Relaxed surfaces of TaNi4Be (I4/mmm)

Miller indices refer to the conventional cell with roughly a = 3.6 Å, c = 20.2 Å. A slab's termination, or an adsorbate's site, needn't be the most stable one. Unless it was free, the lattice is the bulk crystal's, which may come from another functional.

A (116) slab (12 Be, 48 Ni and 12 Ta atoms), relaxed in r2SCAN:
72
Lattice="5.0982 0 0 0 12.6503 0 0 0 25.4559" pbc="T T F"
Ni 1.258 1.915 7.509
Ni 3.841 1.915 7.509
Ni 0 4.13 7.529
Be 0 0.007 7.585
Be 2.549 12.61 7.648
Ta 2.549 4.14 7.658
Ni 1.235 6.376 7.722
Ni 3.863 6.376 7.722
Ni 0 8.627 7.791
Ta 2.549 8.578 7.824
Ni 1.244 10.801 7.873
Ni 3.854 10.801 7.873
Ni 1.274 0.321 9.459
Ni 3.824 0.321 9.459
Ni 2.549 2.519 9.549
Ta 0 2.615 9.517
Be 2.549 11.113 9.589
Ni 1.284 4.809 9.73
Ni 3.814 4.809 9.73
Ta 0 7.053 9.743
Be 0 11.116 9.667
Ni 2.549 7.096 9.844
Ni 1.286 9.267 9.911
Ni 3.813 9.267 9.911
Ni 0 0.959 11.549
Ni 1.286 11.411 11.479
Ni 3.813 11.411 11.479
Ta 2.549 1.017 11.619
Ni 1.268 3.245 11.722
Ni 3.83 3.245 11.722
Be 0 9.573 11.721
Be 2.549 9.564 11.722
Ta 2.549 5.454 11.859
Ni 0 5.555 11.879
Ni 1.274 7.719 11.928
Ni 3.825 7.719 11.928
Ni 1.276 9.877 13.528
Ni 3.823 9.877 13.528
Ni 2.549 12.04 13.577
Ta 0 12.142 13.597
Ni 1.281 1.701 13.734
Ni 3.818 1.701 13.734
Be 0 8.031 13.734
Be 2.549 8.022 13.735
Ta 0 3.929 13.837
Ni 2.549 3.986 13.907
Ni 1.263 6.185 13.977
Ni 3.835 6.185 13.977
Ni 1.264 8.329 15.545
Ni 3.835 8.329 15.545
Ni 0 10.499 15.612
Ni 1.265 0.137 15.726
Ni 3.833 0.137 15.726
Ta 2.549 10.543 15.713
Be 2.549 6.479 15.789
Ta 2.549 2.33 15.939
Ni 0 2.426 15.907
Be 0 6.483 15.867
Ni 1.275 4.624 15.996
Ni 3.823 4.624 15.996
Ni 1.305 6.795 17.582
Ni 3.793 6.795 17.582
Ta 0 9.018 17.632
Ni 2.549 8.968 17.665
Ni 1.314 11.219 17.734
Ni 3.784 11.219 17.734
Ta 0 0.805 17.798
Be 0 4.986 17.808
Ni 2.549 0.816 17.926
Ni 1.291 3.03 17.946
Ni 3.807 3.03 17.946
Be 2.549 4.938 17.871

A (001) slab (4 Be, 16 Ni and 4 Ta atoms), relaxed in r2SCAN with the first 12 atoms held:
24
Lattice="3.605 0 0 0 3.605 0 0 0 33.7079" pbc="T T F"
Ni 1.802 0 12.489
Ni 0 1.802 12.489
Ta 0 0 14.305
Ni 1.802 1.802 14.43
Ni 1.802 0 16.181
Ni 0 1.802 16.181
Be 0 0 17.527
Be 1.802 1.802 17.527
Ni 1.802 0 18.873
Ni 0 1.802 18.873
Ni 1.802 1.802 20.625
Ta 0 0 20.749
Be 1.802 1.802 7.547
Be 0 0 7.578
Ni 1.802 0 8.759
Ni 0 1.802 8.759
Ni 0 0 10.553
Ta 1.802 1.802 10.673
Ni 1.802 0 22.53
Ni 0 1.802 22.53
Ta 1.802 1.802 24.401
Ni 0 0 24.467
Ni 1.802 0 26.131
Ni 0 1.802 26.131

A (118) slab (12 Be, 48 Ni and 12 Ta atoms), relaxed in r2SCAN with the first 28 atoms held:
72
Lattice="5.0982 0 0 2.5491 14.3358 0 0 0 25.2548" pbc="T T F"
Ni 1.275 6.093 10.637
Ni 3.824 6.093 10.637
Ta 5.098 8.276 11.034
Ni 2.549 8.364 11.122
Ni 3.824 10.501 11.472
Ni 6.373 10.501 11.472
Be 2.549 12.354 11.533
Be 5.098 12.354 11.533
Ni 3.824 14.207 11.595
Ni 6.373 14.207 11.595
Ni 5.098 2.008 11.945
Ta 2.549 2.096 12.033
Ni 1.275 4.279 12.429
Ni 3.824 4.279 12.429
Ta 2.549 6.463 12.826
Ni 5.098 6.55 12.914
Ni 3.824 8.688 13.264
Ni 6.373 8.688 13.264
Be 2.549 10.541 13.325
Be 5.098 10.541 13.325
Ni 3.824 12.394 13.387
Ni 6.373 12.394 13.387
Ni 2.549 0.195 13.736
Ta 5.098 0.283 13.825
Ni 1.275 2.466 14.221
Ni 3.824 2.466 14.221
Ta 5.098 4.65 14.617
Ni 2.549 4.737 14.706
Ta 5.098 12.005 7.63
Ni 2.549 12.126 7.632
Be 5.098 1.671 7.892
Ni 3.814 14.154 7.943
Ni 6.382 14.154 7.943
Be 2.549 1.641 7.955
Ni 1.255 3.552 8.076
Ni 3.843 3.552 8.076
Ni 5.098 5.718 8.389
Ta 2.549 5.729 8.508
Ni 3.871 7.922 8.905
Ni 6.326 7.922 8.905
Ta 2.549 10.091 9.099
Ni 5.098 10.161 9.3
Ni 3.831 12.276 9.732
Ni 6.365 12.276 9.732
Be 5.098 14.15 9.698
Ni 1.274 1.691 9.802
Ni 3.825 1.691 9.802
Be 2.549 14.156 9.753
Ni 2.549 3.859 10.177
Ta 5.098 3.938 10.17
Ni 1.273 6.883 15.055
Ni 3.825 6.883 15.055
Be 5.098 8.739 15.109
Ni 3.816 10.588 15.142
Ni 6.38 10.588 15.142
Be 2.549 8.734 15.178
Ni 2.549 12.756 15.542
Ta 5.098 12.79 15.668
Ni 1.24 0.65 15.996
Ni 3.858 0.65 15.996
Ta 2.549 2.834 16.353
Ni 5.098 2.87 16.437
Ni 1.246 5.021 16.759
Ni 3.852 5.021 16.759
Be 2.549 6.943 16.901
Ni 3.852 8.762 16.931
Ni 6.344 8.762 16.931
Be 5.098 6.9 16.954
Ta 2.549 10.94 17.286
Ni 5.098 10.896 17.349
Ni 3.821 13.041 17.688
Ni 6.375 13.041 17.688

A (114) slab (10 Be, 40 Ni and 10 Ta atoms), relaxed in r2SCAN with the first 22 atoms held:
60
Lattice="5.0982 0 0 2.5491 11.2933 0 0 0 25.7434" pbc="T T F"
Ni 1.275 1.619 10.862
Ni 3.824 1.619 10.862
Ni 2.549 10.605 11.123
Ta 5.098 10.716 11.179
Ni 3.824 8.467 11.47
Ni 6.373 8.467 11.47
Be 2.549 6.69 11.999
Be 5.098 6.69 11.999
Ni 1.275 4.914 12.529
Ni 3.824 4.914 12.529
Ta 5.098 2.665 12.819
Ni 2.549 2.776 12.875
Ni 1.275 0.468 13.136
Ni 3.824 0.468 13.136
Ni 5.098 9.454 13.397
Ta 2.549 9.565 13.454
Ni 3.824 7.316 13.744
Ni 6.373 7.316 13.744
Be 2.549 5.54 14.274
Be 5.098 5.54 14.274
Ni 1.275 3.763 14.803
Ni 3.824 3.763 14.803
Be 2.549 8.848 7.58
Be 5.098 8.84 7.619
Ni 3.795 7.158 8.046
Ni 6.401 7.158 8.046
Ni 2.549 5.018 8.312
Ta 5.098 4.96 8.337
Ni 1.313 2.782 8.646
Ni 3.785 2.782 8.646
Ni 2.549 0.537 8.884
Ta 5.098 0.578 8.957
Ni 3.819 9.652 9.159
Ni 6.377 9.652 9.159
Be 2.549 7.844 9.746
Be 5.098 7.828 9.684
Ni 3.836 6.052 10.28
Ni 6.361 6.052 10.28
Ta 2.549 3.84 10.517
Ni 5.098 3.909 10.594
Ta 2.549 1.527 15.228
Ni 5.098 1.618 15.179
Ni 3.817 10.612 15.384
Ni 6.379 10.612 15.384
Ni 2.549 8.298 15.676
Ta 5.098 8.382 15.759
Ni 3.819 6.147 15.994
Ni 6.378 6.147 15.994
Be 5.098 4.298 16.534
Be 2.549 4.333 16.589
Ni 1.289 2.553 17.169
Ni 3.809 2.554 17.169
Ta 5.098 0.363 17.319
Ni 2.549 0.338 17.417
Ni 3.857 9.417 17.615
Ni 6.339 9.417 17.615
Ta 2.549 7.213 17.901
Ni 5.098 7.198 17.956
Ni 1.254 5.044 18.176
Ni 3.844 5.044 18.176

A (116) slab (8 Be, 32 Ni and 8 Ta atoms), relaxed in RPBE:
48
Lattice="5.1895 0 0 0 12.8759 0 0 0 21.5121" pbc="T T F"
Ni 1.285 1.942 7.467
Ni 3.905 1.942 7.467
Ni 0 4.198 7.491
Be 0 0.018 7.613
Ta 2.595 4.215 7.682
Ni 1.259 6.498 7.727
Ni 3.93 6.498 7.727
Be 2.595 12.839 7.652
Ni 0 8.778 7.807
Ta 2.595 8.738 7.909
Ni 1.272 11.003 7.852
Ni 3.917 11.003 7.852
Ni 1.298 0.329 9.476
Ni 3.891 0.329 9.476
Ta 0 2.659 9.503
Ni 2.595 2.559 9.565
Be 2.595 11.297 9.589
Be 0 11.313 9.667
Ni 1.309 4.887 9.764
Ni 3.881 4.887 9.764
Ta 0 7.186 9.795
Ni 2.595 7.195 9.898
Ni 1.297 9.435 10
Ni 3.892 9.435 10
Ni 1.297 11.611 11.512
Ni 3.892 11.611 11.512
Ni 0 0.975 11.614
Ta 2.595 0.984 11.717
Ni 1.286 3.283 11.748
Ni 3.904 3.283 11.748
Be 2.595 9.733 11.845
Ni 0 5.611 11.947
Be 0 9.749 11.923
Ta 2.595 5.511 12.009
Ni 1.297 7.84 12.036
Ni 3.893 7.84 12.036
Ta 0 12.308 13.603
Ni 1.322 10.043 13.66
Ni 3.867 10.043 13.66
Ni 2.595 12.268 13.705
Ni 1.335 1.672 13.785
Ni 3.854 1.672 13.785
Ta 0 3.955 13.83
Be 0 8.206 13.86
Be 2.595 8.151 13.899
Ni 2.595 3.972 14.021
Ni 1.31 6.227 14.046
Ni 3.879 6.227 14.046

A (116) slab with H added as an adsorbate (8 Be, 1 H, 32 Ni and 8 Ta atoms), relaxed in RPBE with the first 24 atoms held:
49
Lattice="5.1895 0 0 0 12.8759 0 0 0 21.5121" pbc="T T F"
Ni 1.285 1.942 6.217
Ni 3.905 1.942 6.217
Ni 0 4.198 6.241
Be 0 0.018 6.363
Ta 2.595 4.215 6.432
Be 2.595 12.839 6.402
Ni 1.259 6.498 6.477
Ni 3.93 6.498 6.477
Ni 0 8.778 6.557
Ni 1.272 11.003 6.602
Ni 3.917 11.003 6.602
Ta 2.595 8.738 6.659
Ni 1.298 0.329 8.226
Ni 3.891 0.329 8.226
Ni 2.595 2.559 8.315
Ta 0 2.659 8.253
Be 2.595 11.297 8.339
Be 0 11.313 8.417
Ni 1.309 4.887 8.514
Ni 3.881 4.887 8.514
Ta 0 7.186 8.545
Ni 2.595 7.195 8.648
Ni 1.297 9.435 8.75
Ni 3.892 9.435 8.75
Ni 1.3 11.611 10.265
Ni 3.89 11.611 10.265
Ni 0 0.976 10.359
Ta 2.595 0.993 10.462
Ni 1.285 3.286 10.496
Ni 3.905 3.286 10.496
Be 2.595 9.742 10.582
Ni 0 5.618 10.693
Be 0 9.759 10.699
Ta 2.595 5.517 10.756
Ni 1.308 7.851 10.792
Ni 3.882 7.851 10.792
Ni 1.34 10.064 12.446
Ni 3.85 10.064 12.446
Ta 0 12.31 12.355
Ni 2.595 12.289 12.434
Ni 1.334 1.68 12.533
Ni 3.856 1.68 12.533
Ta 0 3.959 12.578
Be 0 8.201 12.579
Be 2.595 8.189 12.709
Ni 2.595 3.975 12.763
Ni 1.316 6.232 12.788
Ni 3.874 6.232 12.788
H 2.595 9.648 13.526

A (116) slab with N added as an adsorbate (8 Be, 1 N, 32 Ni and 8 Ta atoms), relaxed in RPBE with the first 24 atoms held:
49
Lattice="5.1895 0 0 0 12.8759 0 0 0 21.5121" pbc="T T F"
Ni 1.285 1.942 6.217
Ni 3.905 1.942 6.217
Ni 0 4.198 6.241
Be 0 0.018 6.363
Ta 2.595 4.215 6.432
Be 2.595 12.839 6.402
Ni 1.259 6.498 6.477
Ni 3.93 6.498 6.477
Ni 0 8.778 6.557
Ni 1.272 11.003 6.602
Ni 3.917 11.003 6.602
Ta 2.595 8.738 6.659
Ni 1.298 0.329 8.226
Ni 3.891 0.329 8.226
Ni 2.595 2.559 8.315
Ta 0 2.659 8.253
Be 2.595 11.297 8.339
Be 0 11.313 8.417
Ni 1.309 4.887 8.514
Ni 3.881 4.887 8.514
Ta 0 7.186 8.545
Ni 2.595 7.195 8.648
Ni 1.297 9.435 8.75
Ni 3.892 9.435 8.75
Ni 1.293 11.63 10.242
Ni 3.895 11.608 10.278
Ni 5.186 0.982 10.364
Ta 2.593 0.989 10.462
Ni 1.284 3.278 10.491
Ni 3.902 3.274 10.481
Be 2.596 9.748 10.55
Be 0.005 9.751 10.631
Ni 5.182 5.607 10.682
Ta 2.597 5.506 10.754
Ni 1.307 7.842 10.803
Ni 3.898 7.852 10.829
Ni 1.342 10.123 12.323
Ni 3.872 10.024 12.399
Ta 0.006 12.332 12.354
Ni 2.605 12.271 12.439
Ni 1.342 1.67 12.53
Ni 3.851 1.67 12.534
Ta 5.162 3.946 12.57
Be 0.208 8.22 12.738
Ni 2.583 3.951 12.753
Ni 1.29 6.131 12.779
Ni 3.843 6.219 12.839
Be 2.389 8.179 12.848
N 3.903 8.195 13.169

A (116) slab with N added as an adsorbate (8 Be, 1 N, 32 Ni and 8 Ta atoms), relaxed in RPBE with the first 24 atoms held:
49
Lattice="5.1895 0 0 0 12.8759 0 0 0 21.5121" pbc="T T F"
Ni 1.285 1.942 6.217
Ni 3.905 1.942 6.217
Ni 0 4.198 6.241
Be 0 0.018 6.363
Ta 2.595 4.215 6.432
Be 2.595 12.839 6.402
Ni 1.259 6.498 6.477
Ni 3.93 6.498 6.477
Ni 0 8.778 6.557
Ni 1.272 11.003 6.602
Ni 3.917 11.003 6.602
Ta 2.595 8.738 6.659
Ni 1.298 0.329 8.226
Ni 3.891 0.329 8.226
Ni 2.595 2.559 8.315
Ta 0 2.659 8.253
Be 2.595 11.297 8.339
Be 0 11.313 8.417
Ni 1.309 4.887 8.514
Ni 3.881 4.887 8.514
Ta 0 7.186 8.545
Ni 2.595 7.195 8.648
Ni 1.297 9.435 8.75
Ni 3.892 9.435 8.75
Ni 1.296 11.614 10.249
Ni 3.897 11.614 10.247
Ni 0.014 0.991 10.366
Ta 2.608 0.984 10.464
Ni 1.33 3.266 10.485
Ni 3.928 3.283 10.507
Be 2.592 9.741 10.592
Ta 2.568 5.511 10.739
Ni 5.171 5.611 10.685
Be 5.181 9.75 10.666
Ni 1.281 7.847 10.775
Ni 3.876 7.822 10.796
Ta 0.004 12.309 12.344
Ni 1.312 10.04 12.398
Ni 3.865 10.062 12.397
Ni 2.594 12.247 12.444
Ni 1.361 1.631 12.545
Ni 3.866 1.624 12.537
Be 2.592 8.187 12.629
Be 5.155 8.217 12.607
Ta 0.034 3.929 12.68
Ni 2.562 3.962 12.85
Ni 1.261 6.293 12.755
Ni 3.852 6.309 12.858
N 3.935 4.75 13.855
